Relaxed crystal structures

CsFeZrF7 (Cmcm), relaxed in r2SCAN+U:
{"group": "Cmcm", "cell": {"a": 6.541, "b": 11.332, "c": 8.357}, "sites": [["Cs", "4a", 0, 0, 0], ["Zr", "4c", 0, 0.3124, 0.25], ["Fe", "4c", 0, 0.6907, 0.25], ["F", "4c", 0, 0.4932, 0.25], ["F", "8g", 0.3052, 0.3554, 0.25], ["F", "8g", 0.1904, 0.1581, 0.25], ["F", "8f", 0, 0.3044, 0.0066]]}

Cs4FeCr2F12 (C2/m), relaxed in r2SCAN+U:
{"group": "C2/m", "cell": {"a": 10.501, "b": 6.033, "c": 10.524, "beta": 108.65}, "sites": [["Cs", "4i", 0.1377, 0, 0.4098], ["Cs", "4i", 0.2863, 0, 0.8672], ["Fe", "2a", 0, 0, 0], ["Cr", "4i", 0.4136, 0, 0.2356], ["F", "4i", 0.2165, 0, 0.1222], ["F", "4i", 0.406, 0, 0.6596], ["F", "8j", 0.0436, 0.2572, 0.8822], ["F", "8j", 0.1239, 0.2795, 0.6582]]}

Cs2CaFeZr2F14 (Amm2), relaxed in r2SCAN+U:
{"group": "Amm2", "cell": {"a": 8.497, "b": 6.709, "c": 11.362}, "sites": [["Cs", "4c", 0.2477, 0, 0], ["Zr", "2a", 0, 0, 0.3112], ["Fe", "2a", 0, 0, 0.6918], ["F", "2a", 0, 0, 0.4917], ["F", "4d", 0, 0.3013, 0.3548], ["F", "4d", 0, 0.1916, 0.1583], ["Zr", "2b", 0.5, 0, 0.6907], ["Ca", "2b", 0.5, 0, 0.3099], ["F", "2b", 0.5, 0, 0.5101], ["F", "4e", 0.5, 0.2975, 0.6429], ["F", "4e", 0.5, 0.1759, 0.8436], ["F", "4c", 0.2362, 0, 0.299], ["F", "4c", 0.2578, 0, 0.6956]]}

Cs2SrFeZr2F14 (Amm2), relaxed in r2SCAN+U:
{"group": "Amm2", "cell": {"a": 8.62, "b": 6.849, "c": 11.546}, "sites": [["Cs", "4c", 0.2455, 0, 0], ["Zr", "2a", 0, 0, 0.3062], ["Fe", "2a", 0, 0, 0.6958], ["F", "2a", 0, 0, 0.482], ["F", "4d", 0, 0.2992, 0.3505], ["F", "4d", 0, 0.1958, 0.1562], ["Zr", "2b", 0.5, 0, 0.693], ["Sr", "2b", 0.5, 0, 0.312], ["F", "2b", 0.5, 0, 0.5165], ["F", "4e", 0.5, 0.2894, 0.6419], ["F", "4e", 0.5, 0.168, 0.8446], ["F", "4c", 0.2291, 0, 0.2853], ["F", "4c", 0.2595, 0, 0.6985]]}

Cs2CaFeHf2F14 (Amm2), relaxed in r2SCAN+U:
{"group": "Amm2", "cell": {"a": 8.477, "b": 6.69, "c": 11.338}, "sites": [["Cs", "4c", 0.2479, 0, 0], ["Hf", "2a", 0, 0, 0.3109], ["Fe", "2a", 0, 0, 0.6919], ["F", "2a", 0, 0, 0.4908], ["F", "4d", 0, 0.3004, 0.3548], ["F", "4d", 0, 0.1904, 0.1587], ["Hf", "2b", 0.5, 0, 0.6907], ["Ca", "2b", 0.5, 0, 0.3101], ["F", "2b", 0.5, 0, 0.5107], ["F", "4e", 0.5, 0.2966, 0.6429], ["F", "4e", 0.5, 0.1753, 0.8431], ["F", "4c", 0.2353, 0, 0.2995], ["F", "4c", 0.2591, 0, 0.6954]]}
